Relaxed surfaces of Hf2NSc (P3m1)

Miller indices refer to the conventional cell with roughly a = 3.2 Å, c = 23.1 Å. A slab's termination, or an adsorbate's site, needn't be the most stable one. Unless it was free, the lattice is the bulk crystal's, which may come from another functional.

A (0001) slab (6 Hf, 3 N and 3 Sc atoms), relaxed in r2SCAN with the first 6 atoms held:
12
Lattice="3.1974 0 0 -1.5987 2.769 0 0 0 35.2845" pbc="T T F"
Hf 0 1.846 12.511
Hf 0 0 15.018
Hf 0 1.846 17.55
Hf 0 0 20.111
N 1.599 0.923 21.397
Sc 0 1.846 22.694
Hf 0 1.846 7.542
Hf 0 0 9.911
N 0 0 24.012
Sc 1.599 0.923 25.23
N 0 1.846 26.65
Sc 0 0 27.787

A (10-15) slab (30 Hf, 15 N and 15 Sc atoms), relaxed in r2SCAN with the first 14 atoms held:
60
Lattice="3.1974 0 0 1.5987 26.8994 0 0 0 25.4477" pbc="T T F"
Hf 1.599 21.197 10.825
Hf 1.599 5.634 12.248
Sc 1.599 2.302 12.401
Hf 3.197 11.355 12.453
N 3.197 0.858 12.611
Hf 3.197 8.202 12.713
Hf 1.599 17.101 12.673
Sc 3.197 26.061 12.669
N 1.599 24.553 12.84
Sc 3.197 22.936 12.946
Hf 1.599 13.98 12.952
N 1.599 21.349 13.07
Hf 3.197 19.772 13.2
Hf 3.197 4.209 14.622
Sc 1.599 5.052 7.594
Hf 1.599 8.383 7.588
N 3.197 3.692 7.839
Hf 3.197 14.162 7.797
Sc 1.599 1.977 8.039
Hf 1.599 19.965 8.018
N 3.197 0.485 8.116
Hf 3.197 10.964 8.072
Hf 1.599 16.735 8.282
N 1.599 24.177 8.342
Sc 3.197 25.828 8.299
Hf 3.197 22.703 8.496
Hf 3.197 7.043 9.842
Sc 3.197 3.753 10.032
Hf 1.599 12.786 10.054
N 1.599 2.257 10.2
Hf 3.197 18.561 10.237
Sc 3.197 0.618 10.348
Hf 1.599 9.617 10.361
N 3.197 25.95 10.45
Hf 3.197 15.417 10.561
Sc 1.599 24.393 10.616
N 3.197 22.768 10.676
Sc 3.197 0.862 14.821
Hf 1.599 9.916 14.829
Sc 1.599 24.645 15.044
N 3.197 26.313 15.017
Hf 1.599 6.756 15.118
Hf 3.197 15.675 15.111
N 3.197 23.119 15.213
Sc 1.599 21.514 15.289
Hf 3.197 12.541 15.368
Hf 1.599 18.337 15.517
N 3.197 19.934 15.452
Hf 1.599 2.887 16.906
Hf 3.197 8.581 17.11
Sc 3.197 26.249 17.181
Hf 1.599 14.31 17.345
N 1.599 24.881 17.301
Hf 3.197 5.405 17.385
Sc 3.197 23.2 17.357
N 1.599 21.696 17.528
Hf 1.599 11.129 17.611
Sc 3.197 20.161 17.594
N 1.599 18.495 17.823
Hf 3.197 17.069 17.869

A (10-13) slab (24 Hf, 12 N and 12 Sc atoms), relaxed in r2SCAN with the first 17 atoms held:
48
Lattice="3.1974 0 0 1.5987 24.5133 0 0 0 26.2626" pbc="T T F"
N 1.599 3.965 11.427
Sc 3.197 2.312 11.813
Hf 3.197 13.295 11.845
Hf 1.599 15.967 11.826
N 1.599 0.866 12.273
Hf 3.197 10.251 12.71
Sc 1.599 23.814 12.69
Hf 1.599 7.642 12.752
N 3.197 22.28 13.119
Sc 1.599 4.402 13.547
Hf 3.197 18.036 13.552
Hf 1.599 20.758 13.552
N 3.197 3.027 14.032
Sc 1.599 1.374 14.418
Hf 1.599 12.357 14.45
Hf 3.197 15.028 14.431
N 1.599 24.441 14.878
Hf 1.599 9.455 7.634
Hf 3.197 11.994 7.657
Sc 1.599 6.191 8.32
N 3.197 4.89 8.809
Sc 1.599 3.262 9.329
Hf 1.599 14.18 9.287
Hf 3.197 16.84 9.319
N 3.197 1.796 9.683
Hf 3.197 8.566 10.101
Sc 1.599 0.298 10.159
Hf 1.599 11.179 10.173
N 1.599 23.196 10.518
Sc 3.197 5.378 10.955
Hf 1.599 18.921 11.028
Hf 3.197 21.79 10.961
Hf 3.197 6.777 15.252
Hf 1.599 9.39 15.273
Sc 3.197 22.876 15.272
N 1.599 21.356 15.73
Hf 3.197 19.804 16.105
Sc 3.197 3.382 16.174
Hf 1.599 17.099 16.228
N 1.599 2.064 16.571
Sc 3.197 0.426 16.966
Hf 3.197 11.461 16.984
Hf 1.599 14.115 17.004
N 3.197 23.491 17.427
Sc 1.599 21.995 17.788
N 3.197 20.396 18.342
Hf 3.197 16.217 18.663
Hf 1.599 19.01 18.651

A (10-12) slab (24 Hf, 12 N and 12 Sc atoms), relaxed in r2SCAN with the first 21 atoms held:
48
Lattice="3.1974 0 0 0 23.7184 0 0 0 26.9702" pbc="T T F"
Sc 1.599 3.899 11.391
Hf 1.599 11.888 11.411
Hf 1.599 19.718 11.393
Hf 0 9.299 11.739
N 0 2.511 12.007
Sc 1.599 1.001 12.594
Hf 1.599 16.825 12.597
Sc 0 6.166 12.885
Hf 0 14.171 12.909
N 0 23.243 13.188
N 1.599 4.852 13.519
Hf 1.599 21.777 13.786
Sc 0 3.252 14.084
Hf 0 11.241 14.103
Hf 0 19.071 14.085
Hf 1.599 8.652 14.431
N 1.599 1.865 14.7
Sc 0 0.354 15.286
Hf 0 16.178 15.289
Sc 1.599 5.52 15.577
Hf 1.599 13.525 15.601
Sc 0 7.267 7.466
N 1.599 6.048 8.072
Sc 0 4.525 8.806
Hf 0 12.463 8.821
Hf 1.599 9.857 9.131
N 1.599 3.117 9.338
Sc 0 1.701 9.969
Hf 0 17.427 9.99
Sc 1.599 6.853 10.177
Hf 1.599 14.78 10.252
N 1.599 0.151 10.508
N 0 5.46 10.784
Hf 0 22.519 11.095
N 1.599 22.619 15.894
N 0 4.185 16.108
Hf 0 21.119 16.433
Sc 1.599 2.642 16.705
Hf 1.599 10.723 16.74
Hf 1.599 18.455 16.828
Hf 0 8.241 16.944
N 0 1.217 17.339
Hf 1.599 15.59 17.939
Sc 1.599 23.505 17.868
Hf 0 12.987 18.239
N 0 21.96 18.592
Hf 1.599 20.619 19.048
Hf 0 17.851 19.365
